Relaxed structures from a DFT study of a free-standing 1.09 nm diameter [110] nanowire of Ta (Im-3m); 24 atoms per repeat

They can include metastable forms, forms that only their symmetry keeps from distorting, and reference structures, such as a clean host or a free molecule. Many lattices were held, and may come from another functional.

A wire (24 Ta atoms), relaxed in PBEsol:
24
Lattice="4.6793 0 0 0 21.2 0 0 -10.6 18.3597" pbc="T F F"
Ta 0 3.728 5.823
Ta 2.34 5.3 5.759
Ta 0 6.872 5.823
Ta 2.34 2.185 5.894
Ta 2.34 8.415 5.895
Ta 0 2.087 8.004
Ta 0 5.3 8.037
Ta 0 8.512 8.004
Ta 2.34 0.672 8.131
Ta 2.34 3.687 8.055
Ta 2.34 6.913 8.055
Ta 2.34 9.928 8.132
Ta 0 0.672 10.228
Ta 0 9.928 10.228
Ta 0 3.687 10.304
Ta 2.34 5.3 10.323
Ta 0 6.913 10.304
Ta 2.34 2.087 10.355
Ta 2.34 8.513 10.355
Ta 0 2.185 12.465
Ta 2.34 3.728 12.537
Ta 2.34 6.872 12.537
Ta 0 8.415 12.465
Ta 0 5.3 12.601

A wire (24 Ta atoms), relaxed in r2SCAN:
24
Lattice="4.6793 0 0 0 21.2 0 0 -10.6 18.3597" pbc="T F F"
Ta 2.34 5.3 5.727
Ta 0 3.713 5.777
Ta 0 6.887 5.777
Ta 2.34 2.155 5.861
Ta 2.34 8.445 5.861
Ta 0 2.064 7.997
Ta 2.34 3.674 8.044
Ta 0 5.3 8.012
Ta 2.34 6.926 8.044
Ta 0 8.535 7.997
Ta 2.34 0.639 8.12
Ta 2.34 9.961 8.12
Ta 0 0.639 10.239
Ta 0 9.961 10.239
Ta 0 3.674 10.316
Ta 2.34 5.3 10.348
Ta 0 6.926 10.316
Ta 2.34 2.064 10.362
Ta 2.34 8.536 10.362
Ta 0 2.155 12.498
Ta 0 8.445 12.498
Ta 2.34 3.713 12.583
Ta 0 5.3 12.633
Ta 2.34 6.887 12.583

A wire (24 Ta atoms), relaxed in r2SCAN:
24
Lattice="4.6793 0 0 0 21.2 0 0 -10.6 18.3597" pbc="T F F"
Ta 2.34 5.314 5.749
Ta 0 3.725 5.786
Ta 0 6.898 5.778
Ta 2.34 2.109 5.894
Ta 2.34 8.473 5.879
Ta 0 2.054 7.994
Ta 2.34 3.666 8.045
Ta 0 5.3 8.029
Ta 2.34 6.934 8.049
Ta 0 8.55 7.993
Ta 2.34 0.607 8.136
Ta 2.34 9.99 8.133
Ta 0 0.61 10.227
Ta 0 9.993 10.224
Ta 0 3.666 10.31
Ta 2.34 5.3 10.331
Ta 0 6.934 10.315
Ta 2.34 2.05 10.367
Ta 2.34 8.546 10.365
Ta 0 2.127 12.481
Ta 0 8.491 12.465
Ta 2.34 3.702 12.582
Ta 0 5.286 12.611
Ta 2.34 6.875 12.573
